Relaxed crystal structures

Cd2Os2O7 (Fd-3m), relaxed in r2SCAN:
{"group": "Fd-3m", "origin": 2, "cell": {"a": 10.196}, "sites": [["Cd", "16c", 0, 0, 0], ["Os", "16d", 0.5, 0.5, 0.5], ["O", "8a", 0.125, 0.125, 0.125], ["O", "48f", 0.4309, 0.125, 0.125]]}

Cd2Os2O7 (Fd-3m), relaxed in HSE06:
{"group": "Fd-3m", "origin": 2, "cell": {"a": 10.184}, "sites": [["Cd", "16c", 0, 0, 0], ["Os", "16d", 0.5, 0.5, 0.5], ["O", "8a", 0.125, 0.125, 0.125], ["O", "48f", 0.4317, 0.125, 0.125]]}

Ca2Os2O7 (Fd-3m), relaxed in r2SCAN:
{"group": "Fd-3m", "origin": 2, "cell": {"a": 10.245}, "sites": [["Ca", "16c", 0, 0, 0], ["Os", "16d", 0.5, 0.5, 0.5], ["O", "8a", 0.125, 0.125, 0.125], ["O", "48f", 0.4315, 0.125, 0.125]]}

La2Re2O7 (Fd-3m), relaxed in r2SCAN:
{"group": "Fd-3m", "origin": 2, "cell": {"a": 10.581}, "sites": [["La", "16c", 0, 0, 0], ["Re", "16d", 0.5, 0.5, 0.5], ["O", "8a", 0.125, 0.125, 0.125], ["O", "48f", 0.4221, 0.125, 0.125]]}

Cd2Ru2O7 (Fd-3m), relaxed in r2SCAN:
{"group": "Fd-3m", "origin": 2, "cell": {"a": 10.135}, "sites": [["Cd", "16c", 0, 0, 0], ["Ru", "16d", 0.5, 0.5, 0.5], ["O", "8a", 0.125, 0.125, 0.125], ["O", "48f", 0.4301, 0.125, 0.125]]}

Ca2Os2O7 (Fd-3m), relaxed in HSE06:
{"group": "Fd-3m", "origin": 2, "cell": {"a": 10.232}, "sites": [["Ca", "16c", 0, 0, 0], ["Os", "16d", 0.5, 0.5, 0.5], ["O", "8a", 0.125, 0.125, 0.125], ["O", "48f", 0.4321, 0.125, 0.125]]}

Mg2Os2O7 (I4122), relaxed in r2SCAN:
{"group": "I4_122", "cell": {"a": 7.066, "c": 10.001}, "sites": [["Mg", "8f", 0.9655, 0.25, 0.125], ["Os", "8f", 0.5003, 0.25, 0.125], ["O", "4a", 0, 0, 0], ["O", "8c", 0, 0, 0.2957], ["O", "8d", 0.316, 0.316, 0], ["O", "8e", 0.2886, 0.7114, 0]]}

Mg2Sb2O7 (Fd-3m), no spin, relaxed in r2SCAN:
{"group": "Fd-3m", "origin": 2, "cell": {"a": 10.067}, "sites": [["Mg", "16c", 0, 0, 0], ["Sb", "16d", 0.5, 0.5, 0.5], ["O", "8a", 0.125, 0.125, 0.125], ["O", "48f", 0.4207, 0.125, 0.125]]}

Ca2Os2O7 (P3121), relaxed in r2SCAN:
{"group": "P3_121", "cell": {"a": 7.215, "c": 17.913}, "sites": [["Ca", "3a", 0.8485, 0, "1/3"], ["Ca", "3b", 0.8261, 0, "5/6"], ["Ca", "6c", 0.6374, 0.1426, 1.0017], ["Os", "3a", 0.3253, 0, "1/3"], ["Os", "3b", 0.326, 0, "5/6"], ["Os", "6c", 0.5013, 0.3277, 0.1644], ["O", "6c", 0.2001, 0.2239, 0.1503], ["O", "6c", 0.5679, 0.6103, 0.2029], ["O", "6c", 0.2005, 0.6276, 0.1533], ["O", "6c", 0.9637, 0.308, 0.0576], ["O", "6c", 0.9468, 0.7944, 0.048], ["O", "6c", 0.5387, 0.401, 0.0584], ["O", "6c", 0.5348, 0.7871, 0.0634]]}
